Relaxed surfaces of Mo3Se4 (P63/m)

Miller indices refer to the conventional cell with roughly a = 9.8 Å, c = 3.3 Å. A slab's termination, or an adsorbate's site, needn't be the most stable one. Unless it was free, the lattice is the bulk crystal's, which may come from another functional.

A (10-10) slab (6 Mo and 8 Se atoms, net moment 1.8 μB), relaxed in RPBE with the first 9 atoms held:
14
Lattice="3.3817 0 0 0 10.1176 0 0 0 21.7546" pbc="T T F"
Se 2.536 1.983 6.071
Se 0.845 5.046 6.288
Se 0.845 8.771 6.427
Mo 2.536 6.949 6.982
Mo 0.845 1.454 7.857
Mo 2.536 3.628 7.972
Mo 0.845 8.087 8.893
Se 2.536 6.245 9.33
Se 2.536 0.002 9.373
Se 0.845 3.096 9.787
Mo 0.845 0.625 11.419
Se 0.845 8.116 11.796
Se 2.536 1.9 12.837
Mo 2.536 9.537 12.981

A (10-10) slab (6 Mo and 8 Se atoms, net moment 1.8 μB), relaxed in RPBE with the first 5 atoms held:
14
Lattice="3.3817 0 0 0 10.1176 0 0 0 21.7546" pbc="T T F"
Mo 2.536 9.544 6.275
Se 2.536 1.906 6.419
Se 0.845 8.121 7.458
Mo 0.845 0.632 7.839
Se 0.845 3.086 9.469
Se 2.536 6.107 9.675
Se 2.536 10.09 9.888
Mo 0.845 7.948 10.165
Mo 2.536 3.672 11.311
Mo 0.845 1.453 11.382
Mo 2.536 6.826 12.044
Se 0.845 8.6 12.678
Se 0.845 5.017 12.955
Se 2.536 1.968 13.17

A (10-10) slab with O added as an adsorbate (12 Mo, 1 O and 16 Se atoms, net moment 1.5 μB), relaxed in RPBE with the first 18 atoms held:
29
Lattice="6.7634 0 0 0 10.1176 0 0 0 21.7546" pbc="T T F"
Se 2.536 1.983 6.071
Se 5.918 1.983 6.071
Se 0.845 5.046 6.288
Se 4.227 5.046 6.288
Se 0.845 8.771 6.427
Se 4.227 8.771 6.427
Mo 2.536 6.949 6.982
Mo 5.918 6.949 6.982
Mo 0.845 1.454 7.857
Mo 4.227 1.454 7.857
Mo 2.536 3.628 7.972
Mo 5.918 3.628 7.972
Mo 0.845 8.087 8.893
Mo 4.227 8.087 8.893
Se 2.536 6.245 9.33
Se 5.918 6.245 9.33
Se 2.536 0.002 9.373
Se 5.918 0.002 9.373
Se 0.862 3.094 9.782
Se 4.211 3.103 9.794
Mo 4.09 0.703 11.278
Mo 1.029 0.572 11.424
Se 4.232 8.236 11.642
Se 0.871 8.303 12.36
Se 5.947 1.851 12.636
Se 2.582 1.875 12.92
Mo 5.594 9.618 13.227
Mo 2.924 9.578 13.307
O 4.334 9.699 14.688

A (10-10) slab with O added as an adsorbate (12 Mo, 1 O and 16 Se atoms, net moment 0.8 μB), relaxed in RPBE with the first 18 atoms held:
29
Lattice="6.7634 0 0 0 10.1176 0 0 0 21.7546" pbc="T T F"
Se 2.536 1.983 6.071
Se 5.918 1.983 6.071
Se 0.845 5.046 6.288
Se 4.227 5.046 6.288
Se 0.845 8.771 6.427
Se 4.227 8.771 6.427
Mo 2.536 6.949 6.982
Mo 5.918 6.949 6.982
Mo 0.845 1.454 7.857
Mo 4.227 1.454 7.857
Mo 2.536 3.628 7.972
Mo 5.918 3.628 7.972
Mo 0.845 8.087 8.893
Mo 4.227 8.087 8.893
Se 2.536 6.245 9.33
Se 5.918 6.245 9.33
Se 2.536 0.002 9.373
Se 5.918 0.002 9.373
Se 0.841 3.095 9.789
Se 4.232 3.095 9.789
Mo 0.789 0.687 11.402
Mo 4.284 0.687 11.402
Se 0.855 8.201 11.814
Se 4.217 8.201 11.813
Se 2.536 1.891 12.783
Se 5.918 1.973 12.871
Mo 5.918 9.614 12.998
Mo 2.536 9.545 13.142
O 2.537 9.319 14.846

A (10-10) slab (12 Mo and 16 Se atoms, net moment 3.4 μB), relaxed in RPBE with the first 18 atoms held:
28
Lattice="6.7634 0 0 0 10.1176 0 0 0 21.7546" pbc="T T F"
Se 2.536 1.983 6.071
Se 5.918 1.983 6.071
Se 0.845 5.046 6.288
Se 4.227 5.046 6.288
Se 0.845 8.771 6.427
Se 4.227 8.771 6.427
Mo 2.536 6.949 6.982
Mo 5.918 6.949 6.982
Mo 0.845 1.454 7.857
Mo 4.227 1.454 7.857
Mo 2.536 3.628 7.972
Mo 5.918 3.628 7.972
Mo 0.845 8.087 8.893
Mo 4.227 8.087 8.893
Se 2.536 6.245 9.33
Se 5.918 6.245 9.33
Se 2.536 0.002 9.373
Se 5.918 0.002 9.373
Se 0.845 3.094 9.788
Se 4.227 3.094 9.788
Mo 0.846 0.631 11.415
Mo 4.226 0.631 11.415
Se 0.846 8.117 11.795
Se 4.227 8.118 11.795
Se 2.536 1.906 12.833
Se 5.918 1.905 12.833
Mo 2.536 9.543 12.979
Mo 5.918 9.542 12.976
